Relaxed structures from a DFT study of CoSi2 (Fm-3m); fluorite-type structure, in tension along [210]

They can include metastable forms, forms that only their symmetry keeps from distorting, and reference structures, such as a clean host or a free molecule. Many lattices were held, and may come from another functional.

The crystal (CoSi2), relaxed in r2SCAN with its tensile strain held at 1% and its other strains free:
{"group": "C2/m", "cell": {"a": 5.305, "b": 5.287, "c": 3.759, "beta": 134.49}, "sites": [["Co", "2a", 0, 0, 0], ["Si", "4h", 0, 0.251, 0.5]]}

The crystal (CoSi2), relaxed in r2SCAN with its tensile strain held at 2.5% and its other strains free:
{"group": "C2/m", "cell": {"a": 5.288, "b": 5.253, "c": 3.765, "beta": 133.71}, "sites": [["Co", "2a", 0, 0, 0], ["Si", "4h", 0, 0.2521, 0.5]]}

The crystal (CoSi2), relaxed in r2SCAN with its tensile strain held at 5% and its other strains free:
{"group": "C2/m", "cell": {"a": 5.253, "b": 5.199, "c": 3.781, "beta": 132.42}, "sites": [["Co", "2a", 0, 0, 0], ["Si", "4h", 0, 0.2532, 0.5]]}

The crystal (CoSi2), relaxed in r2SCAN with its tensile strain held at 7.5% and its other strains free:
{"group": "C2/m", "cell": {"a": 5.214, "b": 5.151, "c": 3.802, "beta": 131.12}, "sites": [["Co", "2a", 0, 0, 0], ["Si", "4h", 0, 0.254, 0.5]]}

The crystal (CoSi2), relaxed in r2SCAN with its tensile strain held at 10% and its other strains free:
{"group": "C2/m", "cell": {"a": 5.172, "b": 5.108, "c": 3.829, "beta": 129.86}, "sites": [["Co", "2a", 0, 0, 0], ["Si", "4h", 0, 0.2543, 0.5]]}

The crystal (CoSi2), relaxed in r2SCAN with its tensile strain held at 12.5% and its other strains free:
{"group": "C2/m", "cell": {"a": 5.137, "b": 5.061, "c": 3.863, "beta": 128.68}, "sites": [["Co", "2a", 0, 0, 0], ["Si", "4h", 0, 0.2541, 0.5]]}

The crystal (CoSi2), relaxed in r2SCAN with its tensile strain held at 15% and its other strains free:
{"group": "C2/m", "cell": {"a": 5.105, "b": 5.027, "c": 3.89, "beta": 127.49}, "sites": [["Co", "2a", 0, 0, 0], ["Si", "4h", 0, 0.254, 0.5]]}

The crystal (CoSi2), relaxed in r2SCAN with its tensile strain held at 17.5% and its other strains free:
{"group": "C2/m", "cell": {"a": 5.073, "b": 4.991, "c": 3.924, "beta": 126.35}, "sites": [["Co", "2a", 0, 0, 0], ["Si", "4h", 0, 0.2535, 0.5]]}

The crystal (CoSi2), relaxed in r2SCAN with its tensile strain held at 20% and its other strains free:
{"group": "C2/m", "cell": {"a": 5.057, "b": 4.965, "c": 3.947, "beta": 125.21}, "sites": [["Co", "2a", 0, 0, 0], ["Si", "4h", 0, 0.2536, 0.5]]}

The crystal (CoSi2), relaxed in r2SCAN with its tensile strain held at 22.5% and its other strains free:
{"group": "C2/m", "cell": {"a": 5.05, "b": 4.942, "c": 3.97, "beta": 124.12}, "sites": [["Co", "2a", 0, 0, 0], ["Si", "4h", 0, 0.2532, 0.5]]}

The crystal (CoSi2), relaxed in r2SCAN with its tensile strain held at 25% and its other strains free:
{"group": "C2/m", "cell": {"a": 5.039, "b": 4.92, "c": 3.99, "beta": 122.99}, "sites": [["Co", "2a", 0, 0, 0], ["Si", "4h", 0, 0.2529, 0.5]]}

The crystal (CoSi2), relaxed in r2SCAN with its tensile strain held at 27.5% and its other strains free:
{"group": "C2/m", "cell": {"a": 5.036, "b": 4.903, "c": 4.006, "beta": 121.86}, "sites": [["Co", "2a", 0, 0, 0], ["Si", "4h", 0, 0.2527, 0.5]]}

The crystal (CoSi2), relaxed in r2SCAN with its tensile strain held at 30% and its other strains free:
{"group": "C2/m", "cell": {"a": 5.032, "b": 4.889, "c": 4.015, "beta": 120.66}, "sites": [["Co", "2a", 0, 0, 0], ["Si", "4h", 0, 0.253, 0.5]]}

The crystal (CoSi2), relaxed in r2SCAN with its tensile strain held at 32.5% and its other strains free:
{"group": "C2/m", "cell": {"a": 5.037, "b": 4.875, "c": 4.025, "beta": 119.52}, "sites": [["Co", "2a", 0, 0, 0], ["Si", "4h", 0, 0.2527, 0.5]]}

The crystal (CoSi2), relaxed in r2SCAN with its tensile strain held at 37.5% and its other strains free:
{"group": "C2/m", "cell": {"a": 5.05, "b": 4.85, "c": 4.034, "beta": 117.15}, "sites": [["Co", "2a", 0, 0, 0], ["Si", "4h", 0, 0.2525, 0.5]]}

The crystal (CoSi2), relaxed in r2SCAN with its tensile strain held at 40% and its other strains free:
{"group": "C2/m", "cell": {"a": 5.059, "b": 4.838, "c": 4.034, "beta": 115.92}, "sites": [["Co", "2a", 0, 0, 0], ["Si", "4h", 0, 0.2527, 0.5]]}

The crystal (CoSi2), relaxed in r2SCAN with its tensile strain held at 35% and its other strains free:
{"group": "C2/m", "cell": {"a": 5.041, "b": 4.862, "c": 4.031, "beta": 118.33}, "sites": [["Co", "2a", 0, 0, 0], ["Si", "4h", 0, 0.2527, 0.5]]}

The crystal (CoSi2), relaxed in PBEsol with its tensile strain held at 1% and its other strains free:
{"group": "C2/m", "cell": {"a": 5.307, "b": 5.289, "c": 3.76, "beta": 134.49}, "sites": [["Co", "2a", 0, 0, 0], ["Si", "4h", 0, 0.2509, 0.5]]}

The crystal (CoSi2), relaxed in PBEsol with its tensile strain held at 2.5% and its other strains free:
{"group": "C2/m", "cell": {"a": 5.29, "b": 5.255, "c": 3.765, "beta": 133.71}, "sites": [["Co", "2a", 0, 0, 0], ["Si", "4h", 0, 0.2521, 0.5]]}

The crystal (CoSi2), relaxed in PBEsol with its tensile strain held at 5% and its other strains free:
{"group": "C2/m", "cell": {"a": 5.256, "b": 5.202, "c": 3.779, "beta": 132.4}, "sites": [["Co", "2a", 0, 0, 0], ["Si", "4h", 0, 0.2534, 0.5]]}

The crystal (CoSi2), relaxed in PBEsol with its tensile strain held at 7.5% and its other strains free:
{"group": "C2/m", "cell": {"a": 5.219, "b": 5.151, "c": 3.801, "beta": 131.12}, "sites": [["Co", "2a", 0, 0, 0], ["Si", "4h", 0, 0.254, 0.5]]}

The crystal (CoSi2), relaxed in PBEsol with its tensile strain held at 10% and its other strains free:
{"group": "C2/m", "cell": {"a": 5.178, "b": 5.11, "c": 3.825, "beta": 129.83}, "sites": [["Co", "2a", 0, 0, 0], ["Si", "4h", 0, 0.2543, 0.5]]}

The crystal (CoSi2), relaxed in PBEsol with its tensile strain held at 12.5% and its other strains free:
{"group": "C2/m", "cell": {"a": 5.141, "b": 5.068, "c": 3.854, "beta": 128.61}, "sites": [["Co", "2a", 0, 0, 0], ["Si", "4h", 0, 0.2543, 0.5]]}

The crystal (CoSi2), relaxed in PBEsol with its tensile strain held at 15% and its other strains free:
{"group": "C2/m", "cell": {"a": 5.113, "b": 5.03, "c": 3.882, "beta": 127.44}, "sites": [["Co", "2a", 0, 0, 0], ["Si", "4h", 0, 0.254, 0.5]]}

The crystal (CoSi2), relaxed in PBEsol with its tensile strain held at 17.5% and its other strains free:
{"group": "C2/m", "cell": {"a": 5.086, "b": 4.997, "c": 3.909, "beta": 126.28}, "sites": [["Co", "2a", 0, 0, 0], ["Si", "4h", 0, 0.2538, 0.5]]}

The crystal (CoSi2), relaxed in PBEsol with its tensile strain held at 20% and its other strains free:
{"group": "C2/m", "cell": {"a": 5.067, "b": 4.969, "c": 3.933, "beta": 125.12}, "sites": [["Co", "2a", 0, 0, 0], ["Si", "4h", 0, 0.2538, 0.5]]}

The crystal (CoSi2), relaxed in PBEsol with its tensile strain held at 22.5% and its other strains free:
{"group": "C2/m", "cell": {"a": 5.053, "b": 4.943, "c": 3.956, "beta": 123.99}, "sites": [["Co", "2a", 0, 0, 0], ["Si", "4h", 0, 0.2535, 0.5]]}

The crystal (CoSi2), relaxed in PBEsol with its tensile strain held at 25% and its other strains free:
{"group": "C2/m", "cell": {"a": 5.049, "b": 4.924, "c": 3.971, "beta": 122.85}, "sites": [["Co", "2a", 0, 0, 0], ["Si", "4h", 0, 0.2533, 0.5]]}

The crystal (CoSi2), relaxed in PBEsol with its tensile strain held at 27.5% and its other strains free:
{"group": "C2/m", "cell": {"a": 5.042, "b": 4.907, "c": 3.984, "beta": 121.68}, "sites": [["Co", "2a", 0, 0, 0], ["Si", "4h", 0, 0.2532, 0.5]]}

The crystal (CoSi2), relaxed in PBEsol with its tensile strain held at 30% and its other strains free:
{"group": "C2/m", "cell": {"a": 5.049, "b": 4.888, "c": 3.995, "beta": 120.55}, "sites": [["Co", "2a", 0, 0, 0], ["Si", "4h", 0, 0.253, 0.5]]}

The crystal (CoSi2), relaxed in PBEsol with its tensile strain held at 35% and its other strains free:
{"group": "C2/m", "cell": {"a": 5.057, "b": 4.861, "c": 4.003, "beta": 118.14}, "sites": [["Co", "2a", 0, 0, 0], ["Si", "4h", 0, 0.253, 0.5]]}

The crystal (CoSi2), relaxed in PBEsol with its tensile strain held at 37.5% and its other strains free:
{"group": "C2/m", "cell": {"a": 5.067, "b": 4.85, "c": 4.002, "beta": 116.91}, "sites": [["Co", "2a", 0, 0, 0], ["Si", "4h", 0, 0.2531, 0.5]]}

The crystal (CoSi2), relaxed in PBEsol with its tensile strain held at 32.5% and its other strains free:
{"group": "C2/m", "cell": {"a": 5.049, "b": 4.875, "c": 4.0, "beta": 119.34}, "sites": [["Co", "2a", 0, 0, 0], ["Si", "4h", 0, 0.253, 0.5]]}

The crystal (CoSi2), relaxed in RPBE with its tensile strain held at 1% and its other strains free:
{"group": "C2/m", "cell": {"a": 5.378, "b": 5.358, "c": 3.812, "beta": 134.5}, "sites": [["Co", "2a", 0, 0, 0], ["Si", "4h", 0, 0.2509, 0.5]]}

The crystal (CoSi2), relaxed in RPBE with its tensile strain held at 2.5% and its other strains free:
{"group": "C2/m", "cell": {"a": 5.359, "b": 5.323, "c": 3.818, "beta": 133.71}, "sites": [["Co", "2a", 0, 0, 0], ["Si", "4h", 0, 0.2521, 0.5]]}

The crystal (CoSi2), relaxed in RPBE with its tensile strain held at 5% and its other strains free:
{"group": "C2/m", "cell": {"a": 5.321, "b": 5.268, "c": 3.834, "beta": 132.39}, "sites": [["Co", "2a", 0, 0, 0], ["Si", "4h", 0, 0.2534, 0.5]]}

The crystal (CoSi2), relaxed in RPBE with its tensile strain held at 7.5% and its other strains free:
{"group": "C2/m", "cell": {"a": 5.28, "b": 5.215, "c": 3.859, "beta": 131.12}, "sites": [["Co", "2a", 0, 0, 0], ["Si", "4h", 0, 0.2538, 0.5]]}

The crystal (CoSi2), relaxed in RPBE with its tensile strain held at 10% and its other strains free:
{"group": "C2/m", "cell": {"a": 5.237, "b": 5.168, "c": 3.888, "beta": 129.86}, "sites": [["Co", "2a", 0, 0, 0], ["Si", "4h", 0, 0.2539, 0.5]]}

The crystal (CoSi2), relaxed in RPBE with its tensile strain held at 12.5% and its other strains free:
{"group": "C2/m", "cell": {"a": 5.199, "b": 5.126, "c": 3.916, "beta": 128.64}, "sites": [["Co", "2a", 0, 0, 0], ["Si", "4h", 0, 0.2541, 0.5]]}

The crystal (CoSi2), relaxed in RPBE with its tensile strain held at 15% and its other strains free:
{"group": "C2/m", "cell": {"a": 5.163, "b": 5.089, "c": 3.949, "beta": 127.46}, "sites": [["Co", "2a", 0, 0, 0], ["Si", "4h", 0, 0.2538, 0.5]]}

The crystal (CoSi2), relaxed in RPBE with its tensile strain held at 17.5% and its other strains free:
{"group": "C2/m", "cell": {"a": 5.138, "b": 5.051, "c": 3.98, "beta": 126.34}, "sites": [["Co", "2a", 0, 0, 0], ["Si", "4h", 0, 0.2537, 0.5]]}

The crystal (CoSi2), relaxed in RPBE with its tensile strain held at 20% and its other strains free:
{"group": "C2/m", "cell": {"a": 5.117, "b": 5.024, "c": 4.005, "beta": 125.18}, "sites": [["Co", "2a", 0, 0, 0], ["Si", "4h", 0, 0.2536, 0.5]]}

The crystal (CoSi2), relaxed in RPBE with its tensile strain held at 22.5% and its other strains free:
{"group": "C2/m", "cell": {"a": 5.108, "b": 5.001, "c": 4.025, "beta": 124.06}, "sites": [["Co", "2a", 0, 0, 0], ["Si", "4h", 0, 0.2534, 0.5]]}

The crystal (CoSi2), relaxed in RPBE with its tensile strain held at 25% and its other strains free:
{"group": "C2/m", "cell": {"a": 5.098, "b": 4.983, "c": 4.042, "beta": 122.9}, "sites": [["Co", "2a", 0, 0, 0], ["Si", "4h", 0, 0.2532, 0.5]]}

The crystal (CoSi2), relaxed in RPBE with its tensile strain held at 27.5% and its other strains free:
{"group": "C2/m", "cell": {"a": 5.093, "b": 4.959, "c": 4.061, "beta": 121.79}, "sites": [["Co", "2a", 0, 0, 0], ["Si", "4h", 0, 0.2531, 0.5]]}

The crystal (CoSi2), relaxed in RPBE with its tensile strain held at 30% and its other strains free:
{"group": "C2/m", "cell": {"a": 5.095, "b": 4.943, "c": 4.072, "beta": 120.65}, "sites": [["Co", "2a", 0, 0, 0], ["Si", "4h", 0, 0.253, 0.5]]}

The crystal (CoSi2), relaxed in RPBE with its tensile strain held at 35% and its other strains free:
{"group": "C2/m", "cell": {"a": 5.106, "b": 4.922, "c": 4.078, "beta": 118.23}, "sites": [["Co", "2a", 0, 0, 0], ["Si", "4h", 0, 0.253, 0.5]]}

The crystal (CoSi2), relaxed in RPBE with its tensile strain held at 37.5% and its other strains free:
{"group": "C2/m", "cell": {"a": 5.12, "b": 4.909, "c": 4.079, "beta": 117.05}, "sites": [["Co", "2a", 0, 0, 0], ["Si", "4h", 0, 0.2531, 0.5]]}

The crystal (CoSi2), relaxed in RPBE with its tensile strain held at 32.5% and its other strains free:
{"group": "C2/m", "cell": {"a": 5.098, "b": 4.933, "c": 4.077, "beta": 119.44}, "sites": [["Co", "2a", 0, 0, 0], ["Si", "4h", 0, 0.253, 0.5]]}
